Relaxed surfaces of AlFeN2 (Pna21)

Miller indices refer to the conventional cell with roughly a = 5.5 Å, b = 6.3 Å, c = 5.0 Å. A slab's termination, or an adsorbate's site, needn't be the most stable one. Unless it was free, the lattice is the bulk crystal's, which may come from another functional.

A (001) slab (12 Al, 12 Fe and 24 N atoms, net moment 0.7 μB), relaxed in r2SCAN with the first 16 atoms held:
48
Lattice="5.429 0 0 0 6.3047 0 0 0 27.4951" pbc="T T F"
N 0.429 0.752 12.153
N 3.144 2.401 12.153
N 0.481 3.982 12.207
N 3.195 5.475 12.207
Fe 2.262 0.791 12.8
Fe 4.976 2.362 12.8
Al 2.267 3.942 12.797
Al 4.982 5.515 12.797
N 2.234 0.83 14.748
N 4.948 2.323 14.748
N 2.285 3.904 14.695
N 5 5.553 14.695
Al 0.447 0.789 15.339
Al 3.162 2.363 15.339
Fe 0.453 3.943 15.342
Fe 3.167 5.514 15.342
N 0.462 0.85 7.436
N 3.176 2.302 7.436
N 0.423 3.914 7.394
N 3.138 5.543 7.395
Fe 2.244 0.776 7.804
Fe 4.959 2.377 7.804
Al 2.241 3.935 7.756
Al 4.955 5.522 7.756
N 2.221 0.823 9.688
N 4.936 2.329 9.688
N 2.273 3.902 9.691
N 4.987 5.555 9.691
Al 0.434 0.789 10.236
Al 3.149 2.364 10.236
Fe 0.458 3.973 10.248
Fe 3.172 5.484 10.248
N 0.419 0.751 17.273
N 3.149 2.422 17.27
N 0.491 3.988 17.284
N 3.209 5.448 17.286
Fe 2.311 0.74 17.844
Fe 4.991 2.385 17.828
Al 4.977 5.498 17.85
Al 2.264 3.955 17.86
N 2.31 3.858 19.782
N 5.023 5.565 19.772
N 4.974 2.315 19.914
Al 0.488 0.788 20.04
N 2.263 0.806 20.1
Al 3.186 2.324 20.073
Fe 0.479 3.964 20.261
Fe 3.201 5.453 20.289

A (100) slab (8 Al, 8 Fe and 16 N atoms), relaxed in r2SCAN:
32
Lattice="5.0831 0 0 0 6.3047 0 0 0 23.2449" pbc="T T F"
N 4.433 2.389 7.134
N 4.44 5.496 7.182
Fe 2.65 5.53 7.266
Al 2.685 2.37 7.408
Fe 5.062 0.771 7.925
Al 5.074 3.91 7.932
N 1.929 0.831 8.039
N 1.88 3.914 7.952
N 4.429 0.756 9.835
Fe 2.549 3.952 9.841
N 4.487 3.974 9.777
Al 2.54 0.785 9.851
Fe 5.076 2.362 10.704
Al 5.068 5.52 10.693
N 1.884 5.551 10.696
N 1.944 2.329 10.75
N 4.426 2.398 12.549
Fe 2.534 5.514 12.541
N 4.486 5.481 12.495
Al 2.526 2.367 12.552
Fe 0.007 0.799 13.403
N 1.888 3.909 13.41
Al 5.082 3.937 13.393
N 1.945 0.822 13.468
N 4.471 3.984 15.206
Al 2.532 0.757 15.312
N 4.422 0.762 15.293
Fe 2.52 3.924 15.32
Al 0.143 5.522 15.837
Fe 0.109 2.377 15.979
N 1.899 2.344 16.063
N 1.892 5.541 16.11

A (120) slab (16 Al, 16 Fe and 32 N atoms), relaxed in r2SCAN:
64
Lattice="5.0831 0 0 0 12.5557 0 0 0 23.3131" pbc="T T F"
N 1.913 0.006 7.122
N 1.904 9.368 7.149
N 1.872 3.153 7.215
N 1.902 6.256 7.241
Fe 0.077 3.134 7.257
Fe 0.076 6.249 7.255
Al 0.157 9.397 7.423
Al 0.156 12.538 7.435
Fe 2.524 1.564 7.943
Fe 2.54 10.983 7.911
N 4.492 10.969 7.949
N 4.479 1.52 8.046
Al 2.52 4.706 8.007
Al 2.524 7.842 7.95
N 4.419 7.86 7.976
N 4.422 4.693 8.073
N 1.888 1.519 9.849
N 1.899 4.697 9.82
N 1.944 7.869 9.813
Al 0.001 1.569 9.867
Al 0.003 4.69 9.868
Fe 0.008 7.815 9.863
Fe 0.005 10.964 9.902
N 1.943 10.972 9.872
N 4.428 0.022 10.722
Fe 2.536 3.115 10.734
N 4.485 3.124 10.7
Fe 2.537 6.262 10.747
Al 2.529 9.406 10.723
Al 2.525 12.541 10.717
N 4.487 6.215 10.785
N 4.434 9.381 10.8
N 1.945 0.011 12.528
N 1.893 9.401 12.513
N 1.944 3.102 12.613
Fe 5.077 3.111 12.579
N 1.887 6.205 12.591
Al 5.067 6.241 12.596
Al 5.071 9.376 12.59
Fe 5.078 12.52 12.566
Al 2.544 1.536 13.445
Al 2.543 4.657 13.446
Fe 2.547 7.817 13.411
N 4.485 7.81 13.441
Fe 2.55 10.967 13.45
N 4.44 1.529 13.494
N 4.429 4.707 13.464
N 4.486 10.913 13.5
N 1.881 1.533 15.24
Al 5.062 1.52 15.306
N 1.938 4.706 15.267
N 1.878 10.922 15.337
Fe 5.065 4.662 15.37
N 1.95 7.813 15.364
Fe 5.081 7.799 15.402
Al 5.065 10.94 15.363
Al 2.697 6.243 15.879
Al 2.699 9.384 15.891
Fe 2.618 3.092 16.056
N 4.414 3.073 16.099
Fe 2.618 12.533 16.058
N 4.444 12.526 16.072
N 4.455 6.22 16.192
N 4.445 9.413 16.164

A (110) slab (12 Al, 12 Fe and 24 N atoms), relaxed in r2SCAN with the first 16 atoms held:
48
Lattice="5.0831 0 0 0 8.3201 0 0 0 25.8" pbc="T T F"
Fe 0.009 1.431 11.188
N 1.957 1.479 11.184
N 4.498 7.914 11.538
Fe 2.55 7.962 11.534
Fe 0.009 4.393 12.22
N 1.957 4.381 12.267
Al 2.547 2.614 12.564
N 4.444 2.597 12.602
Al 0.005 7.357 13.242
N 1.903 7.317 13.253
Al 2.547 5.578 13.594
N 4.444 5.618 13.583
N 1.903 2.018 14.234
Al 0.005 2.001 14.272
Fe 2.55 0.222 14.616
N 4.498 0.234 14.569
Fe 0.031 6.073 7.19
N 1.843 6.186 7.18
N 4.418 4.415 7.496
Fe 2.599 4.556 7.523
Fe 0.059 0.8 8.238
N 1.9 0.82 8.205
Al 2.515 7.419 8.416
N 4.422 7.362 8.46
Al 0.007 3.797 9.124
N 1.896 3.763 9.131
Al 2.532 2.018 9.449
N 4.43 2.071 9.464
N 1.905 6.792 10.13
Al 0.001 6.768 10.161
Fe 2.547 5 10.505
N 4.497 5.002 10.463
Fe 0.01 4.956 15.286
N 1.96 5.024 15.303
N 4.496 3.131 15.671
Fe 2.55 3.198 15.651
Fe 0.006 7.942 16.373
N 1.951 7.911 16.383
N 4.435 6.143 16.705
Al 2.547 6.16 16.728
Al 2.681 0.889 17.432
N 1.878 2.531 17.425
Al 5.064 2.526 17.449
N 4.439 0.82 17.684
Al 0.118 5.337 18.171
N 1.887 5.55 18.341
N 4.447 3.79 18.668
Fe 2.603 3.854 18.659

A (110) slab (24 Al, 24 Fe and 48 N atoms), relaxed in r2SCAN:
96
Lattice="5.0831 0 0 0 16.6402 0 0 0 26.8361" pbc="T T F"
Fe 0.031 14.382 7.178
N 1.842 14.497 7.172
N 4.415 12.729 7.491
Fe 2.597 12.867 7.508
Fe 0.072 0.776 8.214
N 1.901 0.795 8.206
Fe 0.053 9.094 8.209
N 1.909 9.159 8.173
Al 2.518 15.721 8.414
N 4.429 7.383 8.491
N 4.424 15.666 8.453
Al 2.66 7.598 8.653
Al 0.003 12.11 9.121
N 1.892 12.092 9.124
N 1.906 3.772 9.174
Al 2.526 2.055 9.4
N 4.423 2.073 9.422
Al 0.149 3.717 9.433
Al 2.533 10.361 9.443
N 4.431 10.388 9.461
Al 0.003 6.77 10.106
N 1.894 6.788 10.118
N 1.904 15.099 10.126
Al 0.002 15.072 10.152
Fe 2.555 4.991 10.465
N 4.5 5.018 10.475
Fe 2.547 13.313 10.51
N 4.495 13.312 10.464
Fe 0.014 1.404 11.189
N 1.952 1.472 11.168
Fe 0.007 9.746 11.189
N 1.956 9.803 11.181
N 4.5 7.906 11.527
Fe 2.555 7.965 11.545
N 4.494 16.222 11.523
Fe 2.54 16.282 11.518
Fe 0.008 12.704 12.226
Fe 0.016 4.396 12.259
N 1.957 4.381 12.27
N 1.956 12.699 12.274
Al 2.543 2.612 12.545
N 4.448 2.586 12.587
Al 2.549 10.932 12.562
N 4.447 10.908 12.607
N 1.897 7.308 13.243
Al 0.001 7.36 13.235
N 1.899 15.638 13.246
Al 0.002 15.67 13.235
Al 2.542 5.571 13.597
N 4.439 5.623 13.588
Al 2.544 13.902 13.596
N 4.441 13.933 13.585
N 1.905 2.023 14.225
N 1.907 10.346 14.244
Al 0.007 1.999 14.27
Al 0.001 10.319 14.286
Fe 2.55 0.227 14.606
N 4.497 0.232 14.557
Fe 2.558 8.535 14.573
N 4.499 8.55 14.562
Fe 0.013 4.966 15.287
N 1.959 5.026 15.304
N 1.952 13.35 15.309
Fe 5.082 13.289 15.313
Fe 2.548 3.185 15.642
Fe 2.556 11.527 15.642
N 4.497 3.128 15.65
N 4.493 11.46 15.663
Fe 0.005 16.258 16.322
Fe 0.013 7.941 16.367
N 1.958 7.914 16.356
N 1.954 16.259 16.368
N 4.436 6.143 16.714
Al 2.545 6.161 16.726
Al 2.543 14.5 16.679
N 4.445 14.473 16.706
N 1.889 2.544 17.371
Al 5.074 2.571 17.389
Al 2.69 9.215 17.399
N 1.881 10.858 17.409
Al 5.067 10.877 17.431
Al 2.544 0.822 17.71
N 4.433 0.84 17.707
N 4.448 9.16 17.658
Al 0.118 5.333 18.179
N 1.887 5.548 18.341
N 1.883 13.905 18.378
Al 5.06 13.85 18.417
Fe 2.594 3.837 18.623
N 4.443 12.136 18.625
Fe 2.613 12.156 18.617
N 4.451 3.772 18.659
Fe 0.056 0.064 19.323
N 1.873 0.202 19.34
N 4.383 15.074 19.66
Fe 2.573 15.189 19.654

A (210) slab (40 Al, 40 Fe and 80 N atoms, net moment 1.9 μB), relaxed in r2SCAN:
160
Lattice="5.0831 0 0 0 27.4571 0 0 0 26.8035" pbc="T T F"
N 4.419 24.752 7.012
N 1.88 26.508 7.225
Al 2.666 24.899 7.261
Al 0.12 26.306 7.445
N 4.422 2.715 7.71
N 4.425 16.417 7.726
Al 2.653 2.868 7.926
Al 2.654 16.568 7.913
N 1.913 18.205 7.948
Fe 0.047 4.426 7.964
N 1.904 4.501 7.953
Fe 0.055 18.126 7.968
N 4.418 8.119 8.389
N 4.44 21.805 8.361
Fe 2.637 21.884 8.435
Fe 5.064 23.556 8.39
Fe 2.591 8.209 8.463
N 1.939 23.677 8.456
Fe 5.062 9.795 8.629
N 1.78 9.841 8.663
Fe 2.549 27.291 8.846
N 4.497 27.29 8.84
Al 5.077 1.614 9.044
N 1.876 15.331 9.027
N 1.887 1.641 9.067
N 4.333 13.568 9.061
Al 5.056 15.305 9.054
Fe 2.591 13.619 9.272
Al 2.528 5.247 9.532
Al 2.542 18.951 9.525
N 4.424 5.281 9.552
N 4.439 18.985 9.551
Al 0.009 20.732 9.734
N 1.901 20.704 9.743
N 1.886 6.995 9.764
Al 5.079 7.022 9.764
Al 2.541 24.365 10.148
Al 2.511 10.609 10.213
N 4.405 10.593 10.237
N 4.439 24.327 10.152
Fe 5.053 12.433 10.387
N 1.952 26.141 10.373
Fe 0 26.154 10.364
N 1.947 12.361 10.481
Fe 2.548 2.322 10.795
N 4.495 2.271 10.75
Fe 2.568 16.028 10.808
N 4.515 16 10.781
Fe 5.082 4.127 10.996
N 1.949 4.185 11.011
Fe 0.018 17.848 11
N 1.967 17.894 11.01
N 4.485 7.752 11.41
Fe 2.556 21.458 11.423
N 4.5 21.471 11.376
Fe 2.538 7.732 11.462
N 1.895 23.283 11.545
Al 5.078 23.262 11.566
Al 5.068 9.532 11.669
N 1.885 9.552 11.652
Al 2.537 26.877 12.001
N 4.433 26.928 12.013
Al 2.557 13.141 12.098
N 4.452 13.178 12.103
N 1.895 1.183 12.217
Al 5.079 1.228 12.21
Al 0.006 14.947 12.243
N 1.907 14.91 12.259
Al 2.541 4.834 12.674
N 4.441 4.804 12.702
N 4.455 18.535 12.7
Al 2.557 18.565 12.665
Fe 0.002 6.631 12.897
N 1.949 6.607 12.944
N 1.963 20.341 12.916
Fe 0.017 20.363 12.866
N 4.494 23.928 13.228
Fe 2.547 23.976 13.247
Fe 2.539 10.248 13.34
N 4.486 10.198 13.323
Fe 0.001 25.784 13.443
Fe 0.011 12.055 13.541
N 1.948 25.831 13.458
N 1.956 12.105 13.555
N 4.491 1.961 13.843
Fe 2.544 1.936 13.889
Fe 2.557 15.675 13.923
N 4.506 15.697 13.877
Al 0 3.731 14.118
N 1.898 3.764 14.088
Al 0.015 17.473 14.12
N 1.914 17.507 14.093
Al 2.545 21.095 14.546
N 4.449 21.126 14.536
Al 2.537 7.342 14.578
N 4.435 7.387 14.567
Al 0.01 22.898 14.681
N 1.905 22.857 14.7
N 1.89 9.101 14.769
Al 5.077 9.151 14.781
Al 2.534 26.494 15.115
N 4.435 26.468 15.133
Al 2.538 12.772 15.218
N 4.439 12.752 15.241
Fe 0 0.833 15.33
N 1.946 0.816 15.37
Fe 0.016 14.577 15.365
N 1.96 14.564 15.413
Fe 2.54 4.439 15.795
N 4.49 4.38 15.78
N 4.509 18.148 15.777
Fe 2.558 18.199 15.789
Fe 0.004 6.243 15.991
N 1.951 6.299 16.035
Fe 0.021 20.006 15.973
N 1.966 20.051 16.015
N 4.48 23.636 16.302
Fe 2.541 9.876 16.419
N 4.494 9.889 16.409
Fe 2.536 23.601 16.415
N 1.881 25.429 16.539
Al 0.001 11.664 16.635
N 1.899 11.704 16.63
Al 5.072 25.398 16.559
Al 2.534 1.538 17.025
N 4.426 1.558 17.029
N 4.444 15.337 17.048
Al 2.553 15.304 17.053
N 1.881 3.283 17.234
N 1.902 17.056 17.239
Al 5.066 3.307 17.259
Al 0.005 17.087 17.26
N 4.428 6.929 17.717
Al 2.534 6.955 17.742
N 4.442 20.738 17.728
Al 2.546 20.75 17.728
Fe 0.096 22.508 17.676
N 1.897 22.5 17.769
Fe 0.007 8.736 17.937
N 1.955 8.738 17.942
N 4.388 26.108 18.141
Fe 2.566 26.217 18.157
Fe 0.046 0.32 18.332
N 4.482 12.354 18.327
Fe 0.099 14.146 18.346
N 1.865 0.434 18.378
Fe 2.523 12.476 18.393
N 1.902 14.229 18.425
Fe 2.585 4.14 18.819
N 4.442 4.066 18.833
Fe 2.607 17.927 18.813
N 4.464 17.857 18.826
Al 0.136 19.485 18.838
Al 0.11 5.698 18.856
N 1.879 5.854 19.074
N 1.903 19.642 19.059
Al 2.661 9.723 19.337
Al 0.125 11.131 19.52
N 4.422 9.522 19.557
N 1.879 11.278 19.769

A (210) slab (40 Al, 40 Fe and 80 N atoms), relaxed in r2SCAN:
160
Lattice="5.0831 0 0 0 27.4571 0 0 0 26.8035" pbc="T T F"
N 4.417 24.752 7.013
N 1.877 26.508 7.223
Al 2.664 24.9 7.261
Al 0.117 26.308 7.444
N 4.417 2.724 7.712
N 4.442 16.387 7.732
Al 2.648 2.88 7.931
Fe 0.041 4.437 7.971
N 1.897 4.511 7.956
Al 2.675 16.544 7.953
Fe 0.062 18.102 7.975
N 1.919 18.172 7.963
N 4.401 8.144 8.416
N 4.44 21.799 8.358
Fe 2.637 21.883 8.436
Fe 5.062 23.553 8.388
Fe 2.582 8.258 8.46
N 1.937 23.675 8.454
Fe 0.022 9.817 8.635
N 1.846 9.928 8.65
Fe 2.546 27.297 8.843
N 4.494 27.294 8.838
Al 5.073 1.62 9.042
N 4.437 13.529 9.022
N 1.883 1.645 9.065
Fe 2.635 13.522 9.116
Al 0.002 15.279 9.064
N 1.898 15.293 9.065
Al 2.52 5.269 9.531
Al 2.543 18.944 9.528
N 4.441 18.974 9.549
N 4.419 5.293 9.556
Al 0.009 20.726 9.73
N 1.9 20.694 9.738
N 1.88 7.018 9.762
Al 5.072 7.039 9.766
N 4.437 24.325 10.149
Al 2.539 24.367 10.145
Al 2.527 10.633 10.233
N 4.419 10.603 10.256
Fe 5.074 12.43 10.378
N 1.95 26.141 10.369
Fe 5.081 26.156 10.36
N 1.935 12.397 10.493
N 4.49 2.275 10.749
Fe 2.543 2.331 10.793
Fe 2.56 16.026 10.819
N 4.506 15.981 10.776
Fe 5.078 4.135 10.994
N 1.945 4.194 11.008
Fe 0.014 17.833 10.998
N 1.965 17.884 11.012
N 4.484 7.759 11.422
Fe 2.555 21.455 11.418
N 4.498 21.466 11.371
Fe 2.538 7.741 11.462
N 1.894 23.278 11.539
Al 5.076 23.26 11.561
Al 5.073 9.537 11.678
N 1.89 9.564 11.661
Al 2.534 26.881 11.997
N 4.43 26.93 12.009
Al 2.55 13.135 12.112
N 4.444 13.176 12.093
N 1.892 1.186 12.214
Al 5.076 1.232 12.206
Al 0.002 14.937 12.246
N 1.906 14.909 12.258
Al 2.538 4.84 12.672
N 4.437 4.808 12.702
N 4.454 18.527 12.694
Al 2.555 18.562 12.667
Fe 0 6.635 12.902
N 1.946 6.611 12.947
N 1.962 20.337 12.911
Fe 0.014 20.359 12.862
N 4.491 23.926 13.222
Fe 2.545 23.975 13.242
N 4.487 10.201 13.336
Fe 2.54 10.247 13.35
Fe 5.082 25.784 13.437
Fe 0.003 12.056 13.545
N 1.946 25.83 13.452
N 1.95 12.105 13.565
N 4.488 1.962 13.841
Fe 2.541 1.939 13.886
Fe 2.556 15.672 13.926
N 4.503 15.694 13.876
Al 5.079 3.734 14.116
N 1.896 3.766 14.086
Al 0.014 17.47 14.119
N 1.913 17.504 14.093
Al 2.543 21.094 14.541
N 4.447 21.123 14.53
Al 2.535 7.342 14.582
N 4.433 7.388 14.574
Al 0.008 22.897 14.675
N 1.902 22.855 14.694
N 1.889 9.102 14.779
Al 5.076 9.15 14.791
Al 2.532 26.494 15.109
N 4.433 26.467 15.127
Al 2.534 12.771 15.227
N 4.435 12.753 15.248
Fe 5.08 0.834 15.326
N 1.943 0.815 15.365
Fe 0.013 14.576 15.369
N 1.957 14.565 15.416
Fe 2.537 4.439 15.794
N 4.487 4.38 15.78
N 4.507 18.147 15.774
Fe 2.556 18.198 15.789
Fe 0.002 6.242 15.995
N 1.949 6.299 16.038
Fe 0.018 20.006 15.969
N 1.964 20.05 16.011
N 4.478 23.634 16.296
Fe 2.539 9.876 16.427
N 4.492 9.89 16.418
Fe 2.534 23.602 16.41
N 1.879 25.428 16.532
N 1.896 11.706 16.639
Al 5.081 11.664 16.642
Al 5.071 25.398 16.554
Al 2.531 1.536 17.021
N 4.423 1.556 17.026
N 4.442 15.337 17.05
Al 2.551 15.305 17.057
N 1.878 3.282 17.232
N 1.9 17.058 17.239
Al 5.063 3.305 17.257
Al 0.002 17.087 17.26
N 4.426 6.928 17.722
Al 2.532 6.953 17.746
N 4.44 20.739 17.723
Al 2.544 20.752 17.724
Fe 0.094 22.51 17.672
N 1.895 22.501 17.764
Fe 0.004 8.734 17.945
N 1.953 8.737 17.95
N 4.389 26.103 18.137
Fe 2.566 26.215 18.152
Fe 0.043 0.316 18.328
N 4.479 12.356 18.334
N 1.862 0.43 18.372
Fe 2.521 12.477 18.4
Fe 0.096 14.147 18.352
N 1.899 14.232 18.429
Fe 2.583 4.137 18.817
N 4.44 4.062 18.832
Fe 2.604 17.929 18.813
N 4.461 17.86 18.824
Al 0.134 19.488 18.834
Al 0.108 5.694 18.858
N 1.877 5.85 19.076
N 1.901 19.644 19.056
Al 2.659 9.723 19.343
Al 0.123 11.131 19.527
N 4.419 9.523 19.564
N 1.876 11.279 19.774
